Relaxed structures: monolayer SnSe on Sn(101)

The learned potential PET-MAD placed the sheet on the contact. DFT then relaxed the sheet and the contact's outer planes.

The sheet on a slab of the contact (Se12Sn60), relaxed in r2SCAN+rVV10:
72
Lattice="0 9.0005 0 -12.4894 -4.5003 0 0 0 29.2241" pbc="T T F"
Sn -8.931 0.221 7
Sn -4.768 1.721 7
Sn -0.605 3.221 7
Sn -11.012 3.971 7
Sn -6.849 5.471 7
Sn -2.686 6.971 7
Sn -10.326 -2.276 7.778
Sn -6.162 -0.776 7.778
Sn -1.999 0.724 7.778
Sn -12.407 1.474 7.778
Sn -8.244 2.974 7.778
Sn -4.081 4.474 7.778
Sn -10.346 0.73 9.743
Sn -6.183 2.23 9.743
Sn -2.02 3.73 9.743
Sn -12.428 4.48 9.743
Sn -8.264 5.98 9.743
Sn -4.101 7.48 9.743
Sn -11.741 -1.768 10.618
Sn -7.578 -0.267 10.618
Sn -3.414 1.233 10.618
Sn -9.659 3.483 10.618
Sn -5.496 4.983 10.618
Sn -1.333 6.483 10.618
Sn -9.68 -2.512 12.677
Sn -5.516 -1.012 12.677
Sn -1.353 0.488 12.677
Sn -11.761 1.238 12.677
Sn -7.598 2.739 12.677
Sn -3.435 4.239 12.677
Sn -8.993 0.241 13.547
Sn -4.83 1.741 13.547
Sn -0.666 3.241 13.547
Sn -11.074 3.992 13.547
Sn -6.911 5.492 13.547
Sn -2.748 6.992 13.547
Sn -6.766 -0.515 15.454
Sn -2.638 0.918 15.467
Sn -8.873 3.244 15.486
Sn -4.7 4.713 15.499
Sn -0.556 6.175 15.46
Sn -10.963 -2.048 15.55
Sn -8.281 -2.941 16.293
Sn -10.394 0.796 16.274
Sn -6.264 2.295 16.279
Sn -2.062 3.73 16.322
Sn -0.014 8.981 16.287
Sn -4.17 -1.474 16.386
Sn -2.554 6.235 19.121
Sn -10.868 -2.667 19.211
Sn -2.615 1.836 19.211
Sn -6.745 6.269 19.211
Sn -10.892 1.807 19.263
Sn -6.76 1.798 19.327
Se -0.494 -0.08 19.381
Se -4.653 4.372 19.43
Se -8.804 -0.104 19.466
Se -4.697 -0.059 19.468
Se -8.815 4.38 19.512
Se -0.435 4.382 19.465
Se -2.58 6.673 21.827
Se -10.901 -2.35 21.927
Se -2.563 2.183 21.91
Se -6.74 -2.343 21.953
Se -10.906 2.182 21.998
Se -6.724 2.202 22.015
Sn -4.631 4.075 22.143
Sn -0.498 8.529 22.108
Sn -8.816 -0.484 22.169
Sn -4.656 -0.483 22.164
Sn -0.481 4.037 22.164
Sn -8.83 4.061 22.215

The sheet on a slab of the contact (Se12Sn72), relaxed in r2SCAN+rVV10:
84
Lattice="0 9.0005 0 -12.4894 -4.5003 0 0 0 32.0722" pbc="T T F"
Sn -11.679 -1.788 6.973
Sn -7.516 -0.288 6.973
Sn -3.353 1.212 6.973
Sn -9.597 3.462 6.973
Sn -5.434 4.963 6.973
Sn -1.271 6.463 6.973
Sn -8.911 -2.785 7.752
Sn -4.747 -1.285 7.752
Sn -0.584 0.215 7.752
Sn -10.992 0.965 7.752
Sn -6.829 2.465 7.752
Sn -2.666 3.965 7.752
Sn -8.931 0.221 9.706
Sn -4.768 1.721 9.706
Sn -0.605 3.221 9.706
Sn -11.012 3.971 9.706
Sn -6.849 5.471 9.706
Sn -2.686 6.971 9.706
Sn -10.326 -2.276 10.613
Sn -6.162 -0.776 10.613
Sn -1.999 0.724 10.613
Sn -12.407 1.474 10.613
Sn -8.244 2.974 10.613
Sn -4.081 4.474 10.613
Sn -10.346 0.73 12.678
Sn -6.183 2.23 12.678
Sn -2.02 3.73 12.678
Sn -12.428 4.48 12.678
Sn -8.264 5.98 12.678
Sn -4.101 7.48 12.678
Sn -11.741 -1.768 13.459
Sn -7.578 -0.267 13.459
Sn -3.414 1.233 13.459
Sn -9.659 3.483 13.459
Sn -5.496 4.983 13.459
Sn -1.333 6.483 13.459
Sn -9.68 -2.512 15.5
Sn -5.516 -1.012 15.5
Sn -1.353 0.488 15.5
Sn -11.761 1.238 15.5
Sn -7.598 2.739 15.5
Sn -3.435 4.239 15.5
Sn -8.993 0.241 16.428
Sn -4.83 1.741 16.428
Sn -0.666 3.241 16.428
Sn -11.074 3.992 16.428
Sn -6.911 5.492 16.428
Sn -2.748 6.992 16.428
Sn -6.82 -0.584 18.32
Sn -2.616 0.953 18.318
Sn -8.842 3.188 18.301
Sn -0.544 6.237 18.332
Sn -10.896 -2.04 18.377
Sn -4.697 4.681 18.421
Sn -4.12 -1.477 19.127
Sn -12.449 -4.459 19.152
Sn -10.37 0.791 19.151
Sn -6.207 2.205 19.204
Sn -2.004 3.742 19.159
Sn -8.256 5.951 19.242
Sn -5.108 4.819 22.035
Sn -9.265 0.336 22.146
Sn -5.074 0.373 22.067
Sn -9.316 4.842 22.133
Sn -0.926 4.842 22.109
Sn -0.926 0.331 22.158
Se -11.344 -1.559 22.321
Se -7.163 -1.517 22.313
Se -7.226 2.95 22.314
Se -2.997 7.434 22.313
Se -11.352 2.927 22.397
Se -3.019 2.942 22.377
Se -5.107 5.228 24.736
Se -5.109 0.733 24.784
Se -9.244 5.255 24.819
Se -9.264 0.723 24.866
Se -0.938 0.736 24.856
Se -0.943 5.207 24.855
Sn -11.344 -1.888 25.031
Sn -7.159 -1.877 25.02
Sn -7.181 2.593 25.033
Sn -3.02 7.062 25.027
Sn -11.355 2.573 25.098
Sn -3.033 2.597 25.074
